Relaxed structures: P42/mnm TiO2(101) on P42/mnm ZnF2(101)

1 cell of TiO2(101) on 1 of ZnF2(101), with [010] along [010]; the film is strained by +3.2% and +2.1% in the plane and −1.4% along its normal. The learned potential PET-MAD placed the film on the substrate, for up to three pairs of terminations. DFT then relaxed up to 6 Å on each side of the interface, with the rest of the substrate held and the rest of the film rigid, and the same atoms of each slab alone.

The interface (28 F, 32 O, 16 Ti and 14 Zn atoms), relaxed in r2SCAN+rVV10:
90
Lattice="4.683 0 0 0 5.6338 0 0 0 50.4" pbc="T T F"
F 0.94 0.797 6.926
F 1.398 3.614 6.925
Zn 2.195 2.051 7.711
Zn 0.142 4.866 7.714
F 3.269 0.369 8.384
F 3.755 3.182 8.384
F 1.424 1.882 9.555
F 0.917 4.696 9.556
Zn 2.375 0.238 10.251
Zn 4.647 3.054 10.252
F 3.765 1.421 11.046
F 3.259 4.24 11.044
F 1.418 0.152 12.076
F 0.924 2.969 12.076
Zn 0 1.331 12.864
Zn 2.341 4.148 12.864
F 3.265 2.51 13.652
F 3.76 5.327 13.652
F 0.924 1.228 14.679
F 1.418 4.045 14.679
Zn 2.341 2.407 15.467
Zn 0 5.224 15.467
F 3.265 0.769 16.256
F 3.76 3.585 16.256
F 1.418 2.304 17.282
F 0.924 5.121 17.282
Zn 2.341 0.665 18.071
Zn 0 3.482 18.071
F 3.76 1.844 18.859
F 3.265 4.661 18.859
F 1.379 0.527 19.849
F 0.963 3.345 19.848
Zn 4.667 1.758 20.664
Zn 2.359 4.574 20.665
F 3.689 0.197 21.543
F 3.338 3.013 21.544
F 1.09 1.545 22.339
F 1.255 4.362 22.341
Zn 0.109 0.012 23.277
Zn 2.235 2.827 23.279
F 3.673 1.664 24.082
F 3.356 4.48 24.081
O 1.162 0.416 24.939
O 1.184 3.232 24.941
Ti 0.098 2.03 25.731
Ti 2.254 4.851 25.728
O 3.666 0.244 26.468
O 3.362 3.062 26.467
O 0.959 1.728 27.374
O 1.387 4.547 27.373
Ti 4.632 0.224 28.111
Ti 2.412 3.052 28.108
O 3.284 1.438 28.869
O 3.747 4.251 28.871
O 0.903 0.126 29.817
O 1.443 2.95 29.822
Ti 2.393 1.491 30.579
Ti 0.012 4.288 30.58
O 3.762 2.626 31.305
O 3.267 5.444 31.304
O 1.432 1.323 32.274
O 0.911 4.134 32.271
Ti 0.012 2.634 33.03
Ti 2.393 5.471 33.029
O 3.762 0.972 33.755
O 3.267 3.79 33.754
O 0.911 2.48 34.721
O 1.432 5.303 34.724
Ti 0.012 0.98 35.48
Ti 2.393 3.817 35.48
O 3.267 2.136 36.204
O 3.762 4.952 36.205
O 0.911 0.826 37.172
O 1.432 3.649 37.174
Ti 2.393 2.163 37.93
Ti 0.012 4.96 37.931
O 3.261 0.491 38.66
O 3.774 3.306 38.657
O 1.414 2.017 39.629
O 0.942 4.834 39.629
Ti 2.245 0.478 40.382
Ti 0.133 3.286 40.398
O 3.752 1.659 41.054
O 3.297 4.477 41.051
O 1.417 0.414 42.07
O 0.947 3.227 42.069
Ti 4.458 1.499 42.704
Ti 2.599 4.324 42.703
O 3.67 0.07 43.467
O 3.384 2.89 43.462

The strained slab of P42/mnm TiO2(101) alone (32 O and 16 Ti atoms), relaxed in r2SCAN+rVV10:
48
Lattice="4.683 0 0 0 5.6338 0 0 0 32" pbc="T T F"
O 1.286 0.561 6.772
O 1.061 3.377 6.777
Ti 0.237 1.981 7.53
Ti 2.111 4.803 7.525
O 3.735 0.189 8.17
O 3.294 3.007 8.173
O 0.941 1.796 9.185
O 1.407 4.613 9.184
Ti 4.573 0.142 9.847
Ti 2.455 2.97 9.839
O 3.271 1.425 10.616
O 3.759 4.238 10.617
O 0.883 0.127 11.583
O 1.462 2.953 11.591
Ti 2.395 1.508 12.353
Ti 0.014 4.305 12.353
O 3.764 2.643 13.078
O 3.269 5.462 13.077
O 1.434 1.34 14.047
O 0.913 4.151 14.045
Ti 0.014 2.651 14.804
Ti 2.395 5.488 14.803
O 3.764 0.989 15.528
O 3.269 3.808 15.528
O 0.913 2.497 16.495
O 1.434 5.32 16.497
Ti 0.014 0.997 17.254
Ti 2.395 3.834 17.253
O 3.269 2.154 17.978
O 3.764 4.969 17.979
O 0.913 0.843 18.945
O 1.434 3.666 18.948
Ti 2.395 2.18 19.703
Ti 0.014 4.977 19.704
O 3.263 0.508 20.434
O 3.776 3.323 20.431
O 1.416 2.035 21.403
O 0.944 4.851 21.403
Ti 2.247 0.495 22.156
Ti 0.135 3.303 22.172
O 3.753 1.676 22.827
O 3.299 4.494 22.825
O 1.419 0.431 23.844
O 0.949 3.245 23.842
Ti 4.46 1.516 24.477
Ti 2.601 4.341 24.477
O 3.672 0.087 25.24
O 3.386 2.907 25.236
